Relaxed structures: I41/a CaWO4(101) on Fm-3m KI(100)

3 cells of CaWO4(101) on 4 of KI(100), with [11-1] along [001]; the film is strained by +4.9% and −3.6% in the plane and +0.3% along its normal. The learned potential PET-MAD placed the film on the substrate, for up to three pairs of terminations. DFT then relaxed up to 6 Å on each side of the interface, with the rest of the substrate held and the rest of the film rigid, and the same atoms of each slab alone.

The interface (24 Ca, 24 I, 24 K, 96 O and 24 W atoms), relaxed in r2SCAN+rVV10:
192
Lattice="4.9589 4.9589 0 -9.9177 9.9177 0 0 0 51.2" pbc="T T F"
I 0.001 0.001 6.566
K -2.477 2.482 6.601
K 2.482 2.482 6.601
I -4.957 4.96 6.566
I 0.001 4.96 6.566
K -7.436 7.44 6.601
K -2.477 7.441 6.601
I -4.957 9.918 6.566
I 2.476 2.48 10.088
K -4.947 4.968 10.072
K 0.012 4.968 10.072
I -2.483 7.439 10.088
I 2.476 7.439 10.088
K -9.906 9.927 10.072
K -4.947 9.927 10.072
I -2.483 12.398 10.088
I 0 0 13.586
K -2.479 2.479 13.586
K 2.479 2.479 13.586
I -4.959 4.959 13.586
I 0 4.959 13.586
K -7.438 7.438 13.586
K -2.479 7.438 13.586
I -4.959 9.918 13.586
K 0 0 17.092
I -2.479 2.479 17.092
I 2.479 2.479 17.092
K -4.959 4.959 17.092
K 0 4.959 17.092
I -7.438 7.438 17.092
I -2.479 7.438 17.092
K -4.959 9.918 17.092
K -7.373 7.535 20.541
K -2.38 7.507 20.503
I -4.881 9.995 20.515
I -4.861 5.037 20.597
K 2.478 7.366 20.6
K 2.321 2.374 20.685
I -5.084 14.723 20.702
I -0.056 4.937 20.764
I -2.242 7.901 23.923
K -4.681 10.323 23.892
I -7.111 7.752 23.96
K -4.652 5.353 24.112
I 2.357 7.35 24.086
I -7.864 11.786 24.263
K -0.252 5.034 24.907
K -5.368 14.007 24.981
O -4.816 11.366 26.564
O 0.033 9.694 26.695
O -0.015 3.188 26.804
Ca -7.022 10.076 26.902
O 2.587 4.511 27.012
O -2.327 6.039 27.025
Ca 2.872 6.814 27.046
Ca -2.042 8.331 26.989
O -7.296 7.821 27.271
O -4.456 14.372 27.499
O 0.525 6.063 27.556
O -4.376 7.599 27.576
W -3.638 5.151 27.846
W -3.599 11.689 27.84
W 1.372 3.501 27.854
O -2.843 3.596 28.245
O -2.752 10.147 28.172
O -7.736 11.848 28.168
O -5.692 9.77 28.784
O -0.764 1.53 28.885
O -0.788 8.105 28.878
W -5.033 8.141 29.147
W -5.022 14.785 29.139
W -0.058 6.505 29.182
O 0.751 4.106 29.445
O -4.31 12.295 29.389
O -4.272 5.729 29.451
O 3.526 3.922 29.83
O -1.422 5.562 29.884
O -6.387 7.229 29.912
O -3.633 8.35 30.245
O -8.554 9.966 30.215
Ca -1.545 3.235 30.325
O 1.362 6.697 30.262
Ca -1.539 9.836 30.311
Ca -6.495 11.474 30.284
Ca 2.011 4.744 31.497
Ca -2.976 6.398 31.49
Ca -7.926 8.045 31.497
O -0.889 1.248 31.561
O -0.896 7.867 31.566
O -5.853 9.534 31.56
O 1.811 2.401 31.902
O -3.148 4.054 31.902
O -3.148 10.666 31.902
O -0.357 3.921 32.294
O -5.316 5.574 32.294
O -5.316 12.186 32.294
W 0.529 1.385 32.638
W 0.529 7.997 32.638
W -4.43 9.65 32.638
O 1.228 6.396 32.997
O -3.731 8.049 32.997
O -8.69 9.702 32.997
O 3.329 4.453 33.531
O -1.63 6.106 33.531
O -6.589 7.758 33.531
W -0.924 4.506 33.889
W -5.883 6.159 33.889
W -5.883 12.771 33.889
O -0.032 1.965 34.239
O -0.032 8.576 34.239
O -4.991 10.229 34.239
O -2.201 3.482 34.626
O -2.201 10.094 34.626
O -7.16 11.747 34.626
O 0.466 4.655 35.008
Ca 2.548 6.103 35.042
O -4.493 6.308 35.008
Ca -2.411 7.756 35.042
Ca -7.37 9.409 35.042
O -4.493 12.919 35.008
Ca 1.139 2.696 36.236
Ca -3.819 4.349 36.236
Ca -3.819 10.961 36.236
O 3.224 4.144 36.264
O -1.735 5.797 36.264
O -6.694 7.45 36.264
O 0.933 6.965 36.653
O -4.026 8.618 36.653
O -8.985 10.271 36.653
O -1.235 1.873 37.045
O -1.235 8.485 37.045
O -6.194 10.138 37.045
W -0.349 5.949 37.389
W -5.308 7.602 37.389
W -5.308 14.213 37.389
O 0.35 4.347 37.748
O -4.609 6 37.748
O -4.609 12.612 37.748
O -2.508 4.057 38.282
O -2.508 10.669 38.282
O -7.467 12.322 38.282
W -1.802 2.457 38.64
W -1.802 9.069 38.64
W -6.761 10.722 38.64
O 4.049 4.875 38.99
O -0.91 6.528 38.99
O -5.869 8.181 38.99
O 1.88 6.393 39.377
O -3.079 8.046 39.377
O -8.038 9.699 39.377
O -0.377 2.585 39.701
O -0.377 9.197 39.701
O -5.335 10.85 39.701
Ca 1.69 4.063 39.798
Ca -3.269 5.716 39.798
Ca -3.269 12.328 39.798
Ca 0.277 0.619 40.983
O -2.642 3.783 41.044
Ca 0.277 7.231 40.983
Ca -4.682 8.884 40.983
O -2.642 10.395 41.044
O -7.601 12.047 41.044
O 0.164 4.897 41.408
O -4.795 6.551 41.408
O -4.795 13.162 41.408
O 3.011 4.712 41.929
O -1.948 6.365 41.929
O -6.907 8.018 41.929
W -1.216 3.978 42.117
W -1.216 10.59 42.117
W -6.175 12.243 42.117
O -0.483 2.365 42.388
O -0.483 8.976 42.388
O -5.442 10.629 42.388
O 1.51 6.884 43.13
O -3.449 8.537 43.13
O -8.408 10.19 43.13
W 2.384 5.364 43.512
W -2.575 7.016 43.512
W -7.534 8.669 43.512
O -1.792 4.358 43.751
O -1.792 10.97 43.751
O -6.751 12.623 43.751
Ca 0.778 2.102 44.227
Ca 0.778 8.714 44.227
Ca -4.181 10.367 44.227
O 1.17 4.349 44.317
O -3.789 6.002 44.317
O -3.789 12.614 44.317
O 3.696 5.814 44.615
O -1.263 7.467 44.615
O -6.222 9.12 44.615

The strained slab of I41/a CaWO4(101) alone (24 Ca, 96 O and 24 W atoms), relaxed in r2SCAN+rVV10:
144
Lattice="4.9589 4.9589 0 -9.9177 9.9177 0 0 0 32" pbc="T T F"
O 0.002 3.021 7.026
O 0.003 9.634 7.027
O -4.956 11.287 7.027
O 2.514 4.479 7.339
O -2.443 6.133 7.34
O -7.401 7.785 7.34
Ca 2.919 6.722 7.401
Ca -2.038 8.377 7.401
Ca -6.996 10.029 7.4
O 0.513 6.121 7.899
O -4.446 7.774 7.899
O -9.405 9.424 7.899
W 1.306 3.457 8.144
W -3.652 5.112 8.145
W -3.652 11.725 8.145
O -2.781 3.587 8.516
O -2.781 10.199 8.516
O -7.74 11.85 8.515
O -0.786 1.517 9.249
O -0.786 8.13 9.25
O -5.745 9.783 9.25
W -0.06 6.514 9.529
W -5.018 8.167 9.529
W -5.018 14.777 9.529
O 0.677 4.103 9.723
O -4.281 5.758 9.724
O -4.281 12.369 9.725
O 3.517 3.928 10.222
O -1.441 5.582 10.222
O -6.4 7.234 10.222
O 1.366 6.698 10.606
O -3.593 8.351 10.606
O -8.552 10.003 10.606
Ca -1.543 3.251 10.664
Ca -1.543 9.863 10.665
Ca -6.502 11.516 10.664
O -0.887 1.278 11.931
Ca 2.005 4.764 11.851
Ca -2.954 6.417 11.851
O -0.887 7.889 11.93
Ca -7.913 8.07 11.851
O -5.846 9.542 11.931
O 1.818 2.426 12.264
O -3.141 4.079 12.264
O -3.141 10.691 12.264
O -0.35 3.946 12.656
O -5.309 5.599 12.656
O -5.309 12.211 12.656
W 0.535 1.41 13.001
W 0.535 8.022 13.001
W -4.423 9.675 13.001
O 1.234 6.421 13.36
O -3.724 8.074 13.36
O -8.683 9.727 13.36
O 3.335 4.478 13.893
O -1.624 6.131 13.893
O -6.582 7.784 13.893
W -0.918 4.531 14.252
W -5.877 6.184 14.252
W -5.877 12.796 14.252
O -0.026 1.99 14.601
O -0.026 8.601 14.601
O -4.984 10.254 14.601
O -2.194 3.508 14.989
O -2.194 10.12 14.989
O -7.153 11.772 14.989
O 0.473 4.68 15.37
Ca 2.554 6.128 15.405
O -4.486 6.333 15.37
Ca -2.405 7.781 15.405
Ca -7.364 9.434 15.405
O -4.486 12.944 15.37
Ca 1.146 2.721 16.599
O 3.23 4.169 16.627
Ca -3.813 4.374 16.599
O -1.729 5.822 16.627
O -6.687 7.475 16.627
Ca -3.813 10.986 16.599
O 0.94 6.99 17.015
O -4.019 8.643 17.015
O -8.978 10.296 17.015
O -1.228 1.898 17.407
O -1.228 8.51 17.407
O -6.187 10.163 17.407
W -0.343 5.974 17.752
W -5.301 7.627 17.752
W -5.301 14.239 17.752
O 0.356 4.373 18.111
O -4.602 6.025 18.111
O -4.602 12.637 18.111
O -2.501 4.082 18.645
O -2.501 10.694 18.645
O -7.46 12.347 18.645
W -1.796 2.482 19.003
W -1.796 9.094 19.003
W -6.754 10.747 19.003
O 4.055 4.9 19.353
O -0.904 6.553 19.353
O -5.862 8.206 19.353
O 1.887 6.418 19.74
O -3.072 8.071 19.74
O -8.031 9.724 19.74
O -0.37 2.611 20.063
O -0.37 9.222 20.063
O -5.329 10.875 20.063
Ca 1.697 4.088 20.161
Ca -3.262 5.741 20.161
Ca -3.262 12.353 20.161
Ca 0.283 0.644 21.346
Ca 0.283 7.256 21.346
Ca -4.675 8.909 21.346
O -2.635 3.808 21.406
O -2.635 10.42 21.406
O -7.594 12.073 21.406
O 0.171 4.923 21.771
O -4.788 6.576 21.771
O -4.788 13.187 21.771
O 3.018 4.737 22.292
O -1.941 6.39 22.292
O -6.9 8.043 22.292
W -1.21 4.003 22.48
W -1.21 10.615 22.48
W -6.169 12.268 22.48
O -0.476 2.39 22.751
O -0.476 9.002 22.751
O -5.435 10.655 22.751
O 1.516 6.909 23.493
O -3.442 8.562 23.493
O -8.401 10.215 23.493
W 2.39 5.389 23.875
W -2.568 7.042 23.875
W -7.527 8.695 23.875
O -1.786 4.383 24.113
O -1.786 10.995 24.113
O -6.744 12.648 24.113
Ca 0.785 2.127 24.589
Ca 0.785 8.739 24.589
Ca -4.174 10.392 24.589
O 1.177 4.374 24.68
O -3.782 6.027 24.68
O -3.782 12.639 24.68
O 3.702 5.839 24.978
O -1.257 7.492 24.978
O -6.215 9.145 24.978
